Relaxed structures from a DFT study of these cases:
- W in place of one Si atom in the top plane of the Ni/Si-terminated NiSi(010) surface; axes b < a < c
- W in place of one Si atom 1.6 Å below the Ni/Si-terminated NiSi(010) surface; axes b < a < c
- W in place of one Si atom 3.3 Å below the Ni/Si-terminated NiSi(010) surface; axes b < a < c
- W in place of one Si atom 5.0 Å below the Ni/Si-terminated NiSi(010) surface; axes b < a < c

They can include metastable forms, forms that only their symmetry keeps from distorting, and reference structures, such as a clean host or a free molecule. Many lattices were held, and may come from another functional. Learned potentials proposed many of the starting structures, and made any amorphous part.

A slab (28 Ni, 27 Si and 1 W atoms), relaxed in rev-vdW-DF2 with the first 16 atoms held:
56
Lattice="7.6088 0 0 -0.6272 7.5829 0 0 0 23.6" pbc="T T F"
Ni 6.301 1.15 5.5
Ni 0.941 2.583 5.5
Si 3.208 2.787 5.5
Si 6.317 3.427 5.5
Ni 2.183 4.942 5.5
Ni 4.431 6.374 5.5
Si 6.699 6.578 5.5
Si 2.199 7.218 5.5
Si 4.782 0.365 7.181
Si 0.283 1.005 7.181
Ni 2.55 1.209 7.181
Ni 4.799 2.641 7.181
Si 0.664 4.156 7.181
Si 3.774 4.796 7.181
Ni 6.041 5 7.181
Ni 0.681 6.433 7.181
Si 3.194 2.793 8.83
Si 6.323 3.407 8.828
Si 6.697 6.581 8.845
Si 2.197 7.205 8.846
Ni 6.295 1.134 8.867
Ni 0.93 2.572 8.86
Ni 2.166 4.932 8.89
Ni 4.428 6.363 8.861
Si 4.771 0.362 10.524
Si 0.283 1.016 10.536
Ni 2.558 1.227 10.514
Ni 4.797 2.637 10.51
Si 0.638 4.136 10.54
Si 3.789 4.769 10.515
Ni 6.043 4.987 10.507
Ni 0.676 6.441 10.553
Ni 2.192 4.92 12.127
Si 6.622 6.61 12.129
Ni 6.274 1.145 12.204
Ni 0.931 2.563 12.22
Si 3.225 2.785 12.239
Si 6.285 3.409 12.204
Ni 4.397 6.369 12.204
Si 2.27 7.247 12.172
Ni 0.7 6.4 13.595
Ni 6.011 5.059 13.815
Si 0.277 0.921 13.893
Ni 2.568 1.19 13.884
Ni 4.829 2.704 13.95
Si 0.588 4.153 13.855
Si 3.724 4.818 13.892
Si 4.788 0.417 13.972
Ni 0.882 2.534 15.398
Ni 2.03 4.909 15.41
Ni 4.389 6.37 15.43
Ni 6.38 1.066 15.499
Si 3.126 2.902 15.458
W 7.003 6.453 15.616
Si 1.986 7.135 15.591
Si 6.465 3.671 15.707

A slab (28 Ni, 27 Si and 1 W atoms), relaxed in rev-vdW-DF2 with the first 16 atoms held:
56
Lattice="7.6088 0 0 -0.6272 7.5829 0 0 0 23.6" pbc="T T F"
Ni 6.301 1.15 5.5
Ni 0.941 2.583 5.5
Si 3.208 2.787 5.5
Si 6.317 3.427 5.5
Ni 2.183 4.942 5.5
Ni 4.431 6.374 5.5
Si 6.699 6.578 5.5
Si 2.199 7.218 5.5
Si 4.782 0.365 7.181
Si 0.283 1.005 7.181
Ni 2.55 1.209 7.181
Ni 4.799 2.641 7.181
Si 0.664 4.156 7.181
Si 3.774 4.796 7.181
Ni 6.041 5 7.181
Ni 0.681 6.433 7.181
Si 3.192 2.778 8.834
Si 6.329 3.407 8.827
Ni 6.295 1.139 8.878
Ni 0.936 2.566 8.856
Ni 2.162 4.935 8.859
Ni 4.422 6.374 8.896
Si 6.704 6.585 8.852
Si 2.182 7.218 8.853
Si 4.73 0.409 10.503
Si 0.314 1.002 10.522
Ni 4.79 2.658 10.527
Si 0.629 4.143 10.516
Si 3.762 4.712 10.472
Ni 6.06 4.975 10.489
Ni 2.558 1.231 10.558
Ni 0.693 6.454 10.551
Ni 4.429 6.318 11.954
Ni 6.3 1.16 12.115
Ni 2.142 4.932 12.111
Ni 0.933 2.586 12.214
Si 6.288 3.41 12.223
Si 6.692 6.63 12.203
Si 3.218 2.769 12.314
Si 2.262 7.244 12.303
Ni 5.979 5.099 13.729
Si 0.568 4.229 13.817
Si 3.633 5.057 13.814
Si 0.231 1.02 13.914
Ni 4.857 2.528 13.928
Ni 2.609 1.166 14.02
Ni 0.621 6.494 13.97
W 4.561 7.533 14.148
Ni 0.921 2.645 15.346
Si 2.568 6.961 15.389
Si 3.222 2.968 15.5
Ni 2.003 4.863 15.47
Si 6.389 3.527 15.638
Si 6.401 6.523 15.631
Ni 6.441 1.264 15.684
Ni 4.624 4.93 15.824

A slab (28 Ni, 27 Si and 1 W atoms), relaxed in rev-vdW-DF2 with the first 16 atoms held:
56
Lattice="7.6088 0 0 -0.6272 7.5829 0 0 0 23.6" pbc="T T F"
Ni 6.301 1.15 5.5
Ni 0.941 2.583 5.5
Si 3.208 2.787 5.5
Si 6.317 3.427 5.5
Ni 2.183 4.942 5.5
Ni 4.431 6.374 5.5
Si 6.699 6.578 5.5
Si 2.199 7.218 5.5
Si 4.782 0.365 7.181
Si 0.283 1.005 7.181
Ni 2.55 1.209 7.181
Ni 4.799 2.641 7.181
Si 0.664 4.156 7.181
Si 3.774 4.796 7.181
Ni 6.041 5 7.181
Ni 0.681 6.433 7.181
Si 3.189 2.791 8.832
Si 6.32 3.42 8.842
Si 2.199 7.205 8.836
Ni 6.294 1.142 8.865
Ni 0.925 2.573 8.876
Ni 2.166 4.928 8.864
Ni 4.428 6.364 8.868
Si 6.699 6.579 8.854
Si 4.767 0.369 10.517
Ni 2.548 1.212 10.514
Ni 4.788 2.637 10.507
Si 0.644 4.165 10.54
Si 3.773 4.762 10.507
Ni 6.05 4.988 10.53
Ni 0.697 6.463 10.543
Si 0.263 1.005 10.551
Ni 4.427 6.354 12.131
Ni 6.248 1.104 12.215
Ni 0.931 2.583 12.193
Si 3.2 2.75 12.212
Si 6.308 3.355 12.204
Ni 2.164 4.961 12.15
Si 6.695 6.624 12.185
Si 2.271 7.282 12.246
Si 3.837 4.714 13.7
Ni 6.082 5.028 13.706
Si 0.269 1.005 13.868
Ni 2.541 1.254 13.905
Ni 4.74 2.543 13.922
Si 0.675 4.196 13.893
Ni 0.664 6.485 13.863
W 3.875 7.247 14.454
Ni 6.223 1.141 15.322
Ni 2.286 5.158 15.266
Ni 0.948 2.575 15.425
Si 6.418 3.406 15.546
Si 6.341 6.582 15.478
Si 3.183 3.014 15.585
Ni 4.739 4.859 15.794
Si 1.706 7.441 15.8

A slab (28 Ni, 27 Si and 1 W atoms), relaxed in rev-vdW-DF2 with the first 16 atoms held:
56
Lattice="7.6088 0 0 -0.6272 7.5829 0 0 0 23.6" pbc="T T F"
Ni 6.301 1.15 5.5
Ni 0.941 2.583 5.5
Si 3.208 2.787 5.5
Si 6.317 3.427 5.5
Ni 2.183 4.942 5.5
Ni 4.431 6.374 5.5
Si 6.699 6.578 5.5
Si 2.199 7.218 5.5
Si 4.782 0.365 7.181
Si 0.283 1.005 7.181
Ni 2.55 1.209 7.181
Ni 4.799 2.641 7.181
Si 0.664 4.156 7.181
Si 3.774 4.796 7.181
Ni 6.041 5 7.181
Ni 0.681 6.433 7.181
Si 3.181 2.806 8.823
Si 6.369 3.419 8.795
Si 6.675 6.589 8.826
Si 2.194 7.197 8.835
Ni 6.292 1.125 8.853
Ni 0.929 2.578 8.867
Ni 2.173 4.933 8.883
Ni 4.4 6.353 8.903
Ni 4.853 2.661 10.365
Si 0.259 1.007 10.546
Ni 2.524 1.221 10.462
Ni 6.058 5.008 10.481
Ni 0.654 6.442 10.522
Si 4.706 0.382 10.554
Si 0.692 4.143 10.583
Si 3.776 4.729 10.596
Ni 6.183 1.19 12.17
Ni 1.019 2.516 12.189
Si 6.224 3.457 12.195
Ni 2.221 4.939 12.224
Si 6.63 6.622 12.162
Si 2.128 7.286 12.214
Ni 4.357 6.444 12.277
W 3.661 2.516 12.542
Si 0.591 4.127 13.732
Si 3.895 4.63 13.83
Ni 6.114 5.098 13.825
Si 0.098 0.962 13.903
Ni 0.601 6.417 13.851
Si 4.744 0.673 14.036
Ni 2.321 1.058 14.011
Ni 5.551 2.793 14.491
Ni 4.358 6.364 15.189
Ni 0.878 2.567 15.344
Si 3.284 2.732 15.293
Ni 2.129 4.778 15.299
Si 2.238 7.009 15.438
Ni 6.404 0.865 15.687
Si 6.67 6.391 15.708
Si 6.882 3.993 15.966

A slab (28 Ni, 27 Si and 1 W atoms), relaxed in rev-vdW-DF2 with the first 16 atoms held:
56
Lattice="7.6088 0 0 -0.6272 7.5829 0 0 0 23.6" pbc="T T F"
Ni 6.301 1.15 5.5
Ni 0.941 2.583 5.5
Si 3.208 2.787 5.5
Si 6.317 3.427 5.5
Ni 2.183 4.942 5.5
Ni 4.431 6.374 5.5
Si 6.699 6.578 5.5
Si 2.199 7.218 5.5
Si 4.782 0.365 7.181
Si 0.283 1.005 7.181
Ni 2.55 1.209 7.181
Ni 4.799 2.641 7.181
Si 0.664 4.156 7.181
Si 3.774 4.796 7.181
Ni 6.041 5 7.181
Ni 0.681 6.433 7.181
Ni 0.953 2.516 8.767
Ni 2.166 4.968 8.845
Ni 6.278 1.131 8.887
Si 3.203 2.815 8.862
Si 6.35 3.426 8.856
Ni 4.413 6.375 8.899
Si 6.697 6.556 8.879
Si 2.19 7.248 8.877
Si 4.751 0.396 10.555
Si 0.259 1.002 10.57
Ni 2.51 1.295 10.565
Ni 4.772 2.674 10.592
Si 3.706 4.79 10.558
Ni 6.056 4.956 10.567
Ni 0.707 6.406 10.569
W 0.722 3.867 10.728
Ni 4.428 6.388 12.209
Si 6.702 6.539 12.241
Ni 6.265 1.084 12.262
Si 3.104 2.829 12.282
Si 6.317 3.401 12.317
Ni 2.226 5.064 12.281
Si 2.205 7.309 12.263
Ni 0.892 2.321 12.547
Ni 4.754 2.634 13.885
Si 0.657 4.181 13.895
Si 4.801 0.327 13.984
Si 3.798 4.856 13.961
Ni 6.042 5.008 13.977
Ni 0.675 6.421 13.951
Si 0.211 0.827 14.087
Ni 2.572 1.12 14.051
Ni 0.898 2.543 15.388
Si 3.148 2.856 15.526
Si 6.366 3.346 15.525
Ni 2.146 4.894 15.485
Ni 6.224 1.07 15.598
Ni 4.421 6.33 15.588
Si 6.697 6.552 15.739
Si 2.294 7.135 15.657
